Relaxed point defects in CdZn3Te4 (P-43m)

Each is one defect in a periodic cell, named by the atoms that it adds and removes. Nearby atoms may have rearranged, and its site needn't be the most stable one. Unless it was free, the lattice is the bulk crystal's, which may come from another functional.

One interstitial H atom (Cd6HTe24Zn18, charge +1), loosely relaxed in r2SCAN+rVV10:
49
Lattice="-6.1919 -6.1919 6.1919 -6.1919 6.1919 6.1919 -6.1919 0 -12.3838" pbc="T T T"
Te -7.849 1.561 -7.746
Zn -9.167 -3.003 -6.308
Cd -6.157 -0.006 -6.163
Zn -9.316 3.104 -6.162
Te -10.525 -4.809 -4.838
Te -7.793 -1.603 -4.574
Te -10.788 1.614 -4.582
H -11.45 -3.777 -3.852
Zn -9.281 0.029 -3.12
Zn -3.099 -0.011 -3.089
Zn -12.365 3.114 -3.108
Zn -6.18 3.073 -3.072
Zn -12.766 -2.743 -2.741
Te -7.79 -4.57 -1.599
Te -10.742 -1.604 -1.6
Te -4.582 -1.609 -1.606
Te -13.949 1.593 -1.646
Te -7.81 1.608 -1.603
Te -10.772 4.583 -1.601
Zn -9.284 -3.128 0.036
Cd -12.358 0.016 0.018
Cd -6.206 -0.019 -0.015
Zn -9.28 3.099 0.011
Te -10.774 -4.59 1.63
Te -13.95 -1.636 1.597
Te -7.813 -1.601 1.608
Te -1.628 -1.613 1.627
Te -10.767 1.617 1.616
Te -4.612 1.604 1.595
Te -7.803 4.588 1.615
Zn -6.202 -3.09 3.078
Zn -9.293 -0.002 3.103
Zn -3.136 0.009 3.063
Zn -12.368 3.095 3.099
Zn -6.203 3.088 3.085
Zn -15.367 -0.088 3.177
Te -7.817 -4.559 4.569
Te -10.782 -1.604 4.586
Te -4.596 -1.599 4.57
Te -7.802 1.609 4.582
Cd -6.306 6.104 6.097
Zn -9.331 -3.124 6.182
Cd -12.388 -0.013 6.198
Cd -6.179 0.019 6.178
Zn -9.288 3.092 6.182
Te -7.863 -1.555 7.758
Te -10.798 1.631 7.785
Zn -9.337 0.049 9.277
Te -10.766 -1.619 10.756

One interstitial H atom (Cd6HTe24Zn18, atomic moments summing to 0.6 μB), loosely relaxed in r2SCAN+rVV10:
49
Lattice="-6.1919 -6.1919 6.1919 -6.1919 6.1919 6.1919 -6.1919 0 -12.3838" pbc="T T T"
Te -10.791 -1.606 -7.782
Te -7.858 1.599 -7.752
Zn -9.18 -3.057 -6.282
Cd -12.394 -0.005 -6.168
Cd -6.194 0.013 -6.185
Zn -9.313 3.11 -6.166
Te -10.387 -4.949 -4.935
Te -7.811 -1.594 -4.571
Te -10.777 1.612 -4.583
H -11.63 -3.775 -3.88
Zn -6.19 -3.071 -3.088
Zn -9.306 0.01 -3.085
Zn -3.083 -0.004 -3.085
Zn -6.155 3.041 -3.079
Zn -12.345 3.126 -3.127
Zn -12.596 -2.91 -2.938
Te -13.922 1.623 -1.679
Te -7.801 -4.554 -1.601
Te -10.78 -1.566 -1.564
Te -4.576 -1.597 -1.599
Te -7.81 1.609 -1.597
Te -10.769 4.602 -1.602
Zn -9.303 -3.081 0.01
Cd -12.396 0.038 0.036
Cd -6.211 -0.016 -0.006
Zn -9.293 3.108 0.007
Te -10.749 -4.604 1.611
Te -13.916 -1.68 1.618
Te -7.822 -1.591 1.62
Te -1.629 -1.598 1.63
Te -10.777 1.637 1.633
Te -4.596 1.589 1.588
Te -7.796 4.583 1.614
Zn -6.222 -3.068 3.108
Zn -15.355 -0.089 3.145
Zn -9.299 0.013 3.114
Zn -3.129 0.012 3.107
Zn -6.191 3.068 3.072
Te -4.593 4.55 4.545
Te -7.819 -4.555 4.6
Te -10.789 -1.602 4.585
Te -7.797 1.612 4.594
Cd -6.265 6.12 6.124
Zn -9.318 -3.077 6.208
Cd -12.393 0.005 6.194
Zn -9.287 3.097 6.195
Te -7.896 -1.525 7.801
Te -10.82 1.655 7.802
Zn -9.351 0.066 9.299

One interstitial H atom (Cd12HTe48Zn36, charge -1), relaxed in r2SCAN+rVV10:
97
Lattice="6.1919 12.3838 6.1919 6.1919 6.1919 -12.3838 -6.1919 12.3838 -6.1919" pbc="T T T"
Te 1.513 20.115 -16.881
Zn 3.013 18.515 -15.399
Te 1.563 16.869 -13.946
Te 4.484 20.125 -13.91
Te 4.587 26.39 -13.94
Zn 3.107 15.421 -12.368
Cd -0.004 18.556 -12.379
Cd 6.205 18.578 -12.367
Zn 3.06 21.694 -12.343
Te 4.584 10.78 -10.8
Te 1.608 13.96 -10.762
Te 7.742 14.006 -10.783
Te -1.633 16.966 -10.78
Te 4.559 16.969 -10.781
Te 1.581 20.175 -10.757
Te 4.59 23.174 -10.783
Te 7.782 26.34 -10.786
Zn 6.142 9.298 -9.269
Zn 3.092 12.341 -9.278
Zn -0.006 15.483 -9.321
Zn 6.155 15.484 -9.292
Zn 3.075 18.561 -9.278
Zn 9.279 18.566 -9.289
Zn 6.185 21.661 -9.307
Zn 3.08 24.737 -9.279
Zn 6.17 27.808 -9.286
Zn 9.218 12.476 -9.222
Te -1.57 13.936 -7.88
Te 4.566 7.776 -7.781
Te 1.625 10.702 -7.808
Te 7.772 10.78 -7.786
Te 4.566 13.984 -7.803
Te 7.79 16.949 -7.802
Te 1.592 16.954 -7.793
Te 4.576 20.173 -7.811
Te 1.59 23.132 -7.79
Te 7.795 23.138 -7.803
Te 4.553 26.347 -7.79
Zn 3.083 9.239 -6.156
Zn -3.093 9.277 -6.161
Cd 0.029 12.346 -6.23
Cd 6.171 12.389 -6.177
Zn 3.109 15.483 -6.184
Zn 9.274 15.479 -6.166
Cd 0.036 18.646 -6.222
Cd 6.183 18.563 -6.198
Cd 12.358 18.56 -6.211
Zn 9.291 21.649 -6.193
Zn 3.096 21.651 -6.187
Cd 6.193 24.753 -6.196
Zn -2.629 15.038 -5.709
H -1.55 14.052 -4.745
Te -1.626 10.795 -4.57
Te 4.571 10.763 -4.58
Te 1.662 13.942 -4.619
Te 7.787 13.982 -4.565
Te 4.584 16.971 -4.574
Te 10.769 16.953 -4.565
Te 7.803 20.154 -4.589
Te 4.594 23.132 -4.591
Te 1.593 7.77 -4.544
Te -1.633 17.193 -4.549
Te 1.634 20.181 -4.549
Zn -0.594 14.937 -3.669
Zn -0.037 9.283 -3.101
Zn 6.158 9.271 -3.083
Zn 3.092 12.361 -3.073
Zn 6.166 15.46 -3.085
Zn 9.272 18.548 -3.079
Zn 6.184 21.625 -3.092
Zn -0.012 21.656 -3.086
Zn 3.086 24.734 -3.117
Zn 0.053 3.154 -3.039
Zn 3.008 6.1 -3.03
Zn 3.041 18.499 -3.007
Te 1.513 16.819 -1.731
Te -1.598 7.76 -1.599
Te 4.536 7.789 -1.623
Te 1.586 10.759 -1.604
Te 4.567 13.982 -1.592
Te 7.779 16.946 -1.593
Te 4.559 20.166 -1.601
Te 1.608 23.142 -1.598
Te 1.733 4.417 -1.492
Cd 0.076 6.11 -0.075
Cd 0.077 18.496 -0.08
Zn 3.078 9.273 0.013
Cd 6.18 12.377 0.002
Zn 9.268 15.455 0.018
Zn 3.047 15.554 -0.049
Cd 6.174 18.572 0.015
Te 4.575 10.759 1.611
Te 1.622 13.998 1.603
Te 7.778 13.973 1.618
Te 4.584 16.938 1.618
Zn 3.101 18.557 3.086
Te 4.58 13.988 4.567

One interstitial Li atom (Cd12LiTe48Zn36, charge +1), relaxed in r2SCAN+rVV10:
97
Lattice="6.1919 12.3838 6.1919 6.1919 6.1919 -12.3838 -6.1919 12.3838 -6.1919" pbc="T T T"
Zn 3.017 18.511 -15.404
Te 1.569 16.934 -13.951
Cd 6.18 12.424 -12.376
Zn 3.106 15.467 -12.361
Cd -0.012 18.591 -12.352
Zn 3.084 21.69 -12.377
Cd 6.174 24.8 -12.363
Te 4.598 10.763 -10.797
Te 1.599 13.985 -10.769
Te -1.61 16.954 -10.769
Te 4.584 16.968 -10.771
Te 1.616 20.192 -10.772
Te 7.804 20.179 -10.767
Te 4.591 23.152 -10.778
Zn 6.192 9.301 -9.273
Zn 3.131 12.393 -9.319
Zn 9.271 12.384 -9.273
Zn 0.01 15.486 -9.275
Zn 6.194 15.482 -9.281
Zn 3.104 18.584 -9.287
Zn 9.289 18.559 -9.284
Zn 6.196 21.666 -9.283
Zn 3.095 24.753 -9.287
Zn 6.176 27.845 -9.298
Te 1.681 10.705 -7.873
Te 4.591 7.785 -7.817
Te 7.794 10.778 -7.795
Te -1.614 13.99 -7.762
Te 4.577 13.995 -7.799
Te 1.616 16.971 -7.805
Te 7.802 16.958 -7.799
Te 4.581 20.189 -7.8
Te 1.607 23.157 -7.797
Te 7.801 23.159 -7.804
Te 4.574 26.371 -7.805
Cd 0.109 12.282 -6.304
Zn -3.18 15.564 -6.258
Zn 3.132 9.263 -6.179
Cd 6.196 12.399 -6.187
Zn 3.091 15.488 -6.197
Zn 9.286 15.47 -6.193
Cd 0.023 18.597 -6.217
Cd 6.181 18.562 -6.207
Zn 3.095 21.672 -6.192
Zn 9.28 21.665 -6.201
Cd 6.189 24.768 -6.205
Te 1.602 7.807 -4.59
Te -1.602 10.818 -4.589
Te 4.587 10.783 -4.586
Te -4.58 13.986 -4.593
Li -1.54 13.965 -4.637
Te 1.569 13.988 -4.581
Te 7.809 13.987 -4.578
Te -1.599 16.966 -4.592
Te 4.583 16.954 -4.585
Te 10.778 16.96 -4.588
Te 1.611 20.182 -4.582
Te 7.8 20.166 -4.601
Te 4.583 23.165 -4.586
Zn 3.108 6.209 -3.114
Zn 0.013 9.3 -3.088
Zn 6.196 9.297 -3.093
Zn 3.095 12.37 -3.085
Zn 6.198 15.471 -3.096
Zn 3.118 18.587 -3.112
Zn 9.281 18.563 -3.106
Zn 6.18 21.643 -3.131
Zn -0.004 21.664 -3.105
Zn 3.084 24.754 -3.096
Zn 0.072 15.564 -3.009
Te 1.566 4.625 -1.646
Te -1.615 7.817 -1.624
Te 4.581 7.805 -1.614
Te 1.617 10.769 -1.601
Te -1.604 13.989 -1.612
Te 4.577 13.989 -1.616
Te 1.645 17.011 -1.562
Te 7.801 16.962 -1.612
Te -1.614 20.182 -1.621
Te 4.585 20.192 -1.606
Te 1.602 23.15 -1.617
Zn 3.108 9.288 0.008
Cd 0.024 12.365 0.018
Cd 6.19 12.384 -0.003
Zn 3.11 15.458 0.017
Zn 9.284 15.476 -0.005
Cd 6.195 18.57 -0.009
Zn 3.089 21.681 -0.01
Te 1.618 7.804 1.615
Te 4.588 10.776 1.607
Te 7.806 13.987 1.61
Te 4.587 16.966 1.604
Te 1.623 20.195 1.611
Zn 6.179 15.459 3.078
Zn 3.096 18.569 3.095
Te 4.577 13.993 4.576
Cd 6.171 12.363 6.165

One interstitial B atom (BCd6Te24Zn18, atomic moments summing to 0.6 μB), loosely relaxed in r2SCAN+rVV10:
49
Lattice="-6.1919 -6.1919 6.1919 -6.1919 6.1919 6.1919 -6.1919 0 -12.3838" pbc="T T T"
Te -7.871 1.546 -7.912
Te -10.632 -1.738 -7.735
Cd -6.059 0.114 -6.371
Zn -9.362 2.929 -6.292
Cd -12.295 -6.122 -6.104
Te -7.655 -1.456 -4.69
Te -10.847 1.547 -4.642
Te -13.958 4.593 -4.599
Te -10.986 -4.269 -4.406
Zn -9.277 0 -3.188
Zn -6.054 -2.789 -3.1
Zn -2.929 0.029 -3.079
Zn -6.073 2.931 -3.091
Zn -12.397 3.051 -3.132
Zn -12.641 -2.853 -2.978
Te -7.89 -4.234 -1.746
Te -14.076 1.609 -1.693
Te -10.731 4.484 -1.662
Te -16.985 -1.581 -1.58
Te -10.781 -1.519 -1.633
Te -7.803 1.579 -1.635
Te -4.443 -1.491 -1.547
Cd -12.414 0.054 -0.056
Cd -6.182 0.036 0.007
Zn -9.276 3.041 0.016
Zn -9.336 -2.941 0.052
Zn -14.431 2.222 0.801
Te -13.743 -1.999 1.334
Te -7.766 4.612 1.525
Te -10.633 -4.638 1.577
Te -7.803 -1.53 1.631
Te -4.582 1.649 1.61
Te -10.844 1.659 1.629
B -15.147 1.387 2.537
Zn -15.325 -0.638 2.781
Zn -6.146 -2.957 3.134
Zn -3.215 -0.105 3.06
Zn -9.32 0.055 3.084
Zn -6.192 3.143 3.072
Te -10.807 -1.592 4.531
Te -7.803 1.644 4.547
Te -7.721 -4.513 4.625
Cd -6.148 -0.087 6
Cd -12.521 0.077 5.97
Zn -9.308 -3.064 6.184
Zn -9.244 3.086 6.214
Te -7.899 -1.459 7.734
Te -10.918 1.66 7.692
Zn -9.463 0.038 9.206

One interstitial B atom (BCd12Te48Zn36, charge +3), relaxed in r2SCAN+rVV10:
97
Lattice="6.1919 12.3838 6.1919 6.1919 6.1919 -12.3838 -6.1919 12.3838 -6.1919" pbc="T T T"
Zn 3.095 18.297 -15.478
Te 1.563 16.899 -13.946
Te 4.622 26.415 -13.95
Zn 3.088 15.418 -12.379
Cd -0.024 18.557 -12.379
Zn 3.104 21.621 -12.145
Te 4.545 10.795 -10.815
Te 1.599 13.958 -10.775
Te 7.762 14.028 -10.807
Te -1.614 16.937 -10.788
Te 4.522 16.97 -10.776
Te 7.804 26.346 -10.769
Te 1.566 20.108 -10.712
Te 4.626 23.156 -10.734
Zn 5.968 9.267 -9.3
Zn 3.056 12.351 -9.285
Zn 9.29 12.59 -9.282
Zn -0.001 15.461 -9.33
Zn 6.206 15.538 -9.293
Zn 9.287 24.737 -9.286
Zn 6.195 27.795 -9.28
Zn 3.083 18.549 -9.206
Zn 0.011 21.637 -9.222
Zn 6.196 21.653 -9.224
Zn 3.093 24.707 -9.25
Te 7.946 10.606 -7.931
Te 4.599 13.975 -7.87
Te 4.537 7.76 -7.769
Te 1.597 10.745 -7.805
Te -1.575 13.951 -7.845
Te 1.593 16.882 -7.765
Te 7.811 16.979 -7.79
Te 4.572 20.163 -7.774
Te 1.604 23.121 -7.768
Te 7.799 23.154 -7.788
Te 4.571 26.341 -7.803
Zn -3.109 15.459 -6.415
Cd 0.128 18.708 -6.32
Zn 3.053 9.268 -6.191
Cd 0.006 12.363 -6.213
Zn 3.159 15.444 -6.18
Zn 9.312 15.528 -6.177
Cd 6.192 18.569 -6.181
Zn 3.081 21.627 -6.161
Zn 9.239 21.656 -6.174
Cd 6.17 24.743 -6.188
Zn 3.099 27.831 -6.207
Cd 6.066 12.512 -6.065
Te 1.607 7.767 -4.592
Te -1.563 10.707 -4.628
Te 4.619 10.689 -4.599
Te 1.671 13.915 -4.623
Te 7.873 13.963 -4.594
Te 4.614 16.929 -4.588
Te 7.79 20.166 -4.569
Te 4.579 23.116 -4.586
Te 10.794 16.975 -4.518
Te 1.595 20.155 -4.509
Te -4.43 14.11 -4.43
Te -1.741 16.8 -4.437
Zn 3.099 6.161 -3.136
Zn 0.003 9.227 -3.101
Zn 3.177 12.355 -3.107
Zn 0.237 15.43 -3.087
Zn 6.219 15.434 -3.109
B -3.095 15.452 -3.095
Zn 3.133 18.516 -3.099
Zn 9.241 18.561 -3.077
Zn 6.175 21.64 -3.091
Zn 0.01 21.718 -3.066
Zn 3.114 24.755 -3.14
Te -1.758 14.097 -1.757
Te 1.61 10.774 -1.666
Te 1.569 4.604 -1.648
Te -1.619 7.786 -1.618
Te 4.511 7.785 -1.591
Te 4.607 13.97 -1.617
Te 7.797 16.922 -1.612
Te 1.649 16.965 -1.565
Te 4.58 20.15 -1.62
Te 1.674 23.167 -1.587
Cd -0.012 6.194 -0.012
Zn 3.088 9.34 0.025
Cd 6.203 12.377 0.002
Zn 3.157 15.462 0.005
Cd 0.003 18.559 0.004
Cd 6.195 18.551 -0.021
Zn 3.101 21.604 0.007
Cd 0.154 12.224 0.153
Te 4.594 10.786 1.62
Te 1.615 14.026 1.615
Te 7.813 13.974 1.6
Te 4.595 16.963 1.608
Zn 6.207 15.466 3.049
Zn 3.097 12.385 3.098
Te 4.575 14.044 4.576
Cd 6.022 12.227 6.024

One interstitial B atom (BCd12Te48Zn36, charge +1), relaxed in r2SCAN+rVV10:
97
Lattice="6.1919 12.3838 6.1919 6.1919 6.1919 -12.3838 -6.1919 12.3838 -6.1919" pbc="T T T"
Zn 3.097 18.431 -15.476
Te 4.581 13.987 -13.991
Te 1.586 16.928 -13.966
Cd 6.193 12.388 -12.38
Zn 3.099 15.455 -12.37
Cd -0.004 18.573 -12.377
Zn 3.089 21.661 -12.25
Te 4.556 10.786 -10.794
Te 1.605 13.978 -10.776
Te -1.61 16.959 -10.778
Te 4.564 16.992 -10.789
Te 1.586 20.157 -10.729
Te 4.603 23.171 -10.747
Zn 6.061 9.274 -9.284
Zn 3.078 12.377 -9.28
Zn 0.01 15.478 -9.307
Zn 6.183 15.515 -9.295
Zn 3.088 18.561 -9.252
Zn -0.01 21.662 -9.255
Zn 6.196 21.661 -9.265
Zn 3.085 24.759 -9.267
Zn 6.178 27.837 -9.282
Te 7.855 10.714 -7.853
Te 4.545 7.776 -7.778
Te 1.604 10.767 -7.798
Te -1.589 13.969 -7.838
Te 4.596 13.985 -7.827
Te 1.596 16.945 -7.776
Te 7.799 16.974 -7.796
Te 4.573 20.18 -7.794
Te 10.775 20.193 -7.798
Te 1.598 23.151 -7.789
Te 7.795 23.161 -7.796
Te 4.569 26.37 -7.792
Zn -3.097 15.468 -6.323
Zn 3.075 9.285 -6.179
Cd 0.004 12.382 -6.195
Cd 6.185 12.408 -6.182
Zn 3.128 15.469 -6.202
Zn 9.296 15.518 -6.173
Cd 0.015 18.602 -6.204
Cd 6.191 18.583 -6.191
Zn 3.082 21.658 -6.188
Zn 9.268 21.663 -6.199
Cd 6.183 24.765 -6.193
Te 1.605 7.787 -4.584
Te -1.583 10.737 -4.604
Te 4.612 10.754 -4.599
Te 1.654 13.965 -4.607
Te 7.822 13.985 -4.594
Te 4.594 16.958 -4.595
Te 10.795 16.99 -4.561
Te 1.599 20.177 -4.561
Te 7.801 20.179 -4.582
Te 4.584 23.143 -4.596
Te -4.524 14.035 -4.523
Te -1.661 16.906 -4.531
Zn 3.1 6.187 -3.112
Zn 0.01 9.263 -3.088
Zn 3.132 12.366 -3.107
B -3.093 15.481 -3.099
Zn 0.134 15.469 -3.102
Zn 6.195 15.466 -3.11
Zn 3.118 18.567 -3.108
Zn 9.258 18.561 -3.088
Zn 0.017 21.711 -3.089
Zn 6.192 21.665 -3.106
Zn 3.102 24.752 -3.124
Te -1.665 14.038 -1.666
Te 1.586 4.595 -1.636
Te 4.556 7.793 -1.597
Te 1.597 10.798 -1.627
Te 4.588 13.987 -1.62
Te 7.787 16.95 -1.607
Te 1.638 16.98 -1.59
Te -1.588 20.231 -1.588
Te 4.59 20.178 -1.622
Te 1.63 23.18 -1.589
Zn 3.09 9.323 -0.007
Cd 0.022 12.378 0.02
Cd 6.194 12.393 -0.002
Zn 3.117 15.468 0.003
Zn 9.275 15.471 0.005
Cd -0.001 18.579 -0.001
Cd 6.19 18.573 -0.008
Zn 3.1 21.645 -0.011
Te 1.59 7.842 1.59
Te 4.588 10.785 1.606
Te 1.608 14.004 1.608
Te 7.798 13.986 1.614
Te 4.585 16.97 1.602
Te 1.608 20.18 1.61
Zn 3.099 6.325 3.098
Zn 3.095 12.375 3.096
Zn 6.179 15.472 3.078
Zn 3.093 18.565 3.095
Cd 6.174 12.375 6.174

One interstitial B atom (BCd12Te48Zn36, charge -1), relaxed in r2SCAN+rVV10:
97
Lattice="6.1919 12.3838 6.1919 6.1919 6.1919 -12.3838 -6.1919 12.3838 -6.1919" pbc="T T T"
Cd 0.119 18.696 -18.381
Te 1.45 20.639 -16.921
Te 4.615 13.866 -13.957
Te 1.597 16.757 -13.988
Cd 0.077 18.544 -12.476
Zn 3.136 15.362 -12.364
Zn 3.011 21.788 -12.36
Cd 6.151 24.746 -12.42
Te 4.58 16.994 -10.867
Te 4.524 10.822 -10.812
Te 1.593 13.956 -10.78
Te -1.551 16.946 -10.84
Te 1.6 20.181 -10.811
Te 4.571 23.167 -10.764
Zn 6.199 15.508 -9.36
Zn 0.061 9.302 -9.303
Zn 3.068 12.377 -9.3
Zn 0.018 15.482 -9.324
Zn 3.098 18.56 -9.336
Zn 6.201 21.639 -9.331
Zn 3.053 24.746 -9.287
Zn 6.143 27.758 -9.308
Zn 5.988 9.401 -9.152
Te -1.557 13.96 -7.854
Te 4.548 14.042 -7.874
Te 4.527 7.754 -7.752
Te 1.651 10.752 -7.786
Te 7.727 10.884 -7.782
Te 1.595 16.998 -7.834
Te 7.798 16.97 -7.84
Te 4.578 20.174 -7.836
Te 1.582 23.121 -7.824
Te 7.801 23.093 -7.822
Te 4.541 26.319 -7.802
Cd 0.032 18.712 -6.268
Cd -0.035 12.296 -6.165
Cd 6.137 12.503 -6.189
Zn 3.035 15.449 -6.232
Zn 9.296 15.498 -6.216
Cd 6.186 18.576 -6.221
Zn 9.316 21.621 -6.211
Zn 3.13 21.688 -6.212
Cd 6.206 24.737 -6.233
Zn 3.093 27.824 -6.17
Zn 3.073 9.246 -6.149
Zn -1.944 14.533 -5.317
Te -1.394 10.28 -4.794
Te 4.584 16.912 -4.656
Te 1.692 7.655 -4.588
Te 4.562 10.807 -4.618
Te 1.542 14.019 -4.576
Te 7.808 14.023 -4.581
Te 10.8 16.954 -4.585
Te -1.52 17.104 -4.637
Te 7.817 20.147 -4.597
Te 1.63 20.243 -4.584
Te 4.608 23.152 -4.588
B -2.751 13.593 -3.706
Zn -3.018 11.671 -3.34
Zn 3.142 18.562 -3.21
Zn 3.076 6.023 -3.069
Zn 0.1 9.039 -3.061
Zn 6.146 9.275 -3.144
Zn 3.037 12.371 -3.131
Zn 6.171 15.469 -3.087
Zn 0.101 15.745 -3.07
Zn 9.283 18.526 -3.087
Zn -0.001 21.726 -3.074
Zn 3.09 24.723 -3.074
Zn 0.082 3.15 -3.015
Te -1.725 14.329 -1.77
Te 4.522 7.823 -1.677
Te 4.639 20.105 -1.732
Te 1.537 10.766 -1.648
Te 4.557 13.96 -1.63
Te 7.785 16.926 -1.595
Te 1.742 17.05 -1.561
Te -1.618 20.199 -1.632
Te 1.81 4.391 -1.526
Te 1.596 23.178 -1.529
Cd -0.206 12.474 -0.257
Cd 0.134 6.014 -0.09
Zn 3.061 21.469 -0.142
Zn 3.066 9.302 -0.02
Cd 6.207 12.388 -0.016
Zn 3.106 15.433 0.024
Cd 6.158 18.544 0.003
Te 1.521 13.929 1.505
Te 1.578 7.787 1.554
Te 4.575 10.78 1.58
Te 7.804 13.962 1.625
Te 4.599 16.903 1.63
Te 1.595 20.104 1.592
Zn 3.082 6.197 3.056
Zn 3.089 12.407 3.06
Zn 3.105 18.52 3.092
Te 4.629 13.949 4.585

One interstitial B atom (BCd12Te48Zn36, charge +2, atomic moments summing to 0.5 μB), relaxed in r2SCAN+rVV10:
97
Lattice="6.1919 12.3838 6.1919 6.1919 6.1919 -12.3838 -6.1919 12.3838 -6.1919" pbc="T T T"
Zn 3.094 18.375 -15.479
Te 1.577 16.91 -13.958
Zn 3.093 15.427 -12.38
Cd -0.013 18.555 -12.383
Zn 3.087 21.657 -12.187
Te 4.546 10.789 -10.806
Te 1.6 13.965 -10.779
Te -1.61 16.947 -10.782
Te 4.542 16.976 -10.792
Te 1.569 20.127 -10.724
Te 4.614 23.173 -10.734
Zn 6.009 9.283 -9.274
Zn 3.065 12.365 -9.284
Zn 9.29 12.576 -9.283
Zn 0.005 15.465 -9.32
Zn 6.193 15.527 -9.297
Zn 6.185 21.644 -9.256
Zn 3.082 24.742 -9.258
Zn 9.284 24.741 -9.288
Zn 6.185 27.811 -9.278
Zn 3.075 18.541 -9.237
Zn -0.009 21.637 -9.241
Te 7.904 10.668 -7.895
Te 4.6 13.976 -7.852
Te 4.539 7.758 -7.77
Te 1.601 10.755 -7.801
Te -1.578 13.95 -7.844
Te 1.589 16.91 -7.767
Te 7.8 16.98 -7.796
Te 4.562 20.163 -7.79
Te 1.596 23.132 -7.786
Te 7.789 23.148 -7.8
Te 4.566 26.357 -7.794
Zn -3.082 15.473 -6.374
Zn 3.063 9.273 -6.186
Cd 0.001 12.363 -6.202
Cd 6.156 12.43 -6.156
Zn 3.143 15.447 -6.197
Zn 9.302 15.531 -6.18
Cd 0.039 18.624 -6.23
Cd 6.184 18.577 -6.188
Zn 3.078 21.644 -6.178
Zn 9.251 21.658 -6.193
Cd 6.173 24.747 -6.196
Zn 3.085 27.844 -6.187
Te 1.605 7.773 -4.59
Te -1.575 10.719 -4.614
Te 4.617 10.719 -4.604
Te 1.659 13.936 -4.622
Te 7.845 13.976 -4.602
Te 4.599 16.941 -4.594
Te 7.797 20.165 -4.582
Te 4.582 23.125 -4.592
Te -4.479 14.081 -4.479
Te -1.704 16.861 -4.479
Te 10.802 16.981 -4.543
Te 1.59 20.168 -4.537
Zn 3.098 6.172 -3.125
Zn 0.003 9.235 -3.097
Zn 3.146 12.349 -3.116
B -3.095 15.478 -3.099
Zn 0.197 15.467 -3.104
Zn 6.205 15.451 -3.112
Zn 3.127 18.552 -3.107
Zn 9.249 18.553 -3.085
Zn 0.01 21.723 -3.079
Zn 6.195 21.653 -3.105
Zn 3.107 24.745 -3.134
Te -1.711 14.079 -1.71
Te 1.578 4.596 -1.644
Te -1.614 7.779 -1.613
Te 4.53 7.784 -1.59
Te 1.594 10.781 -1.649
Te 4.593 13.971 -1.628
Te 7.792 16.933 -1.61
Te 1.651 16.981 -1.577
Te -1.573 20.235 -1.572
Te 4.59 20.166 -1.624
Te 1.65 23.173 -1.582
Cd -0.007 6.185 -0.007
Zn 3.086 9.335 0.005
Cd 0.044 12.338 0.043
Cd 6.196 12.385 -0.007
Zn 3.131 15.455 -0.004
Cd 0.004 18.571 0.005
Cd 6.189 18.555 -0.018
Zn 3.104 21.618 -0.004
Te 1.572 7.843 1.574
Te 4.589 10.789 1.609
Te 1.606 14.005 1.604
Te 7.801 13.973 1.607
Te 4.585 16.958 1.601
Te 1.611 20.165 1.613
Zn 3.097 12.376 3.098
Zn 6.19 15.466 3.062
Te 4.582 14.015 4.583
Cd 6.142 12.347 6.142

One interstitial P atom (Cd6PTe24Zn18, charge -3), relaxed in r2SCAN+rVV10:
49
Lattice="-6.1919 -6.1919 6.1919 -6.1919 6.1919 6.1919 -6.1919 0 -12.3838" pbc="T T T"
Te -7.807 1.632 -7.887
Te -10.732 -1.536 -7.79
Zn -9.485 3.341 -6.708
Zn -9.134 -3.049 -6.247
Cd -12.328 0.082 -6.138
Cd -6.244 0.122 -6.126
Te -10.676 1.833 -4.727
Te -10.62 -4.444 -4.488
Te -13.931 -1.553 -4.515
Te -7.833 -1.493 -4.499
Zn -12.272 3.49 -3.354
Zn -6.224 -3.066 -3.087
Zn -12.298 -3.039 -3.066
Zn -3.015 0.034 -3.058
Zn -9.426 0.107 -3.096
Zn -15.363 -0.068 -2.751
Zn -6.156 2.971 -2.636
Te -13.693 2.09 -1.794
Te -4.525 -1.655 -1.645
Te -10.792 4.829 -1.638
Te -10.859 -1.489 -1.485
Te -7.715 -4.458 -1.396
Te -7.927 1.463 -1.4
P -15.226 -0.61 -0.53
Cd -17.84 -0.1 -0.231
Zn -9.604 3.07 -0.101
Cd -6.221 -0.227 -0.001
Cd -12.825 -0.067 0.035
Zn -9.365 -3.01 0.095
Te -1.481 -1.363 1.278
Te -8.061 4.537 1.423
Te -4.62 1.461 1.481
Te -10.988 1.527 1.574
Te -7.852 -1.627 1.749
Te -10.801 -4.536 1.767
Te -13.814 -1.757 2.152
Zn -6.718 2.683 2.734
Zn -3.021 -0.044 2.984
Zn -9.541 -0.089 3.111
Zn -6.152 -3.102 3.171
Zn -15.244 0.114 3.203
Te -5.158 4.207 3.897
Te -8.012 1.413 4.595
Te -7.618 -4.671 4.675
Te -10.705 -1.687 4.843
Zn -9.242 3.096 6.247
Zn -9.104 -3.179 6.298
Cd -12.319 0.003 6.399
Te -10.647 1.621 7.951

One interstitial P atom (Cd6PTe24Zn18, charge -1), loosely relaxed in r2SCAN+rVV10:
49
Lattice="-6.1919 -6.1919 6.1919 -6.1919 6.1919 6.1919 -6.1919 0 -12.3838" pbc="T T T"
Te -7.776 1.702 -7.851
Zn -9.583 -2.867 -6.211
Cd -6.325 -0.002 -6.203
Zn -9.281 3.171 -6.194
P -11.437 -3.769 -5.123
Te -7.907 -1.608 -4.559
Te -10.775 1.651 -4.605
Zn -12.333 -3.006 -3.16
Zn -3.105 -0.028 -3.151
Zn -12.395 3.139 -3.15
Zn -6.268 -3.083 -3.079
Zn -9.329 0.04 -3.068
Zn -15.524 0.129 -3.027
Zn -6.034 2.922 -2.992
Te -4.61 -1.579 -1.632
Te -10.842 -1.521 -1.565
Te -7.822 1.607 -1.554
Te -14.047 1.806 -1.617
Te -10.826 4.484 -1.45
Te -7.77 -4.524 -1.444
Zn -9.368 -3.021 0.027
Cd -6.183 0.01 0.014
Cd -12.573 0.064 0.024
Zn -9.322 3.028 0.115
Te -15.936 0.609 1.372
Te -1.557 -1.485 1.549
Te -4.563 1.706 1.503
Te -10.77 -4.665 1.551
Te -7.871 -1.522 1.594
Te -7.78 4.563 1.613
Te -13.788 -1.846 1.706
Te -10.868 1.587 1.668
Zn -3.049 0.158 2.979
Zn -6.243 -2.985 3.054
Zn -9.314 0.06 3.135
Zn -6.125 3.119 3.09
Zn -15.197 -0.316 3.563
Te -7.899 -4.503 4.442
Te -4.635 -1.358 4.382
Te -10.787 -1.556 4.598
Te -7.806 1.681 4.571
Cd -6.239 -5.913 6.206
Zn -9.23 -2.98 6.156
Cd -6.225 0.038 6.192
Zn -9.263 3.186 6.179
Cd -12.33 0.036 6.291
Te -7.886 -1.451 7.841
Te -10.769 1.737 7.819
Te -10.839 -1.533 10.785
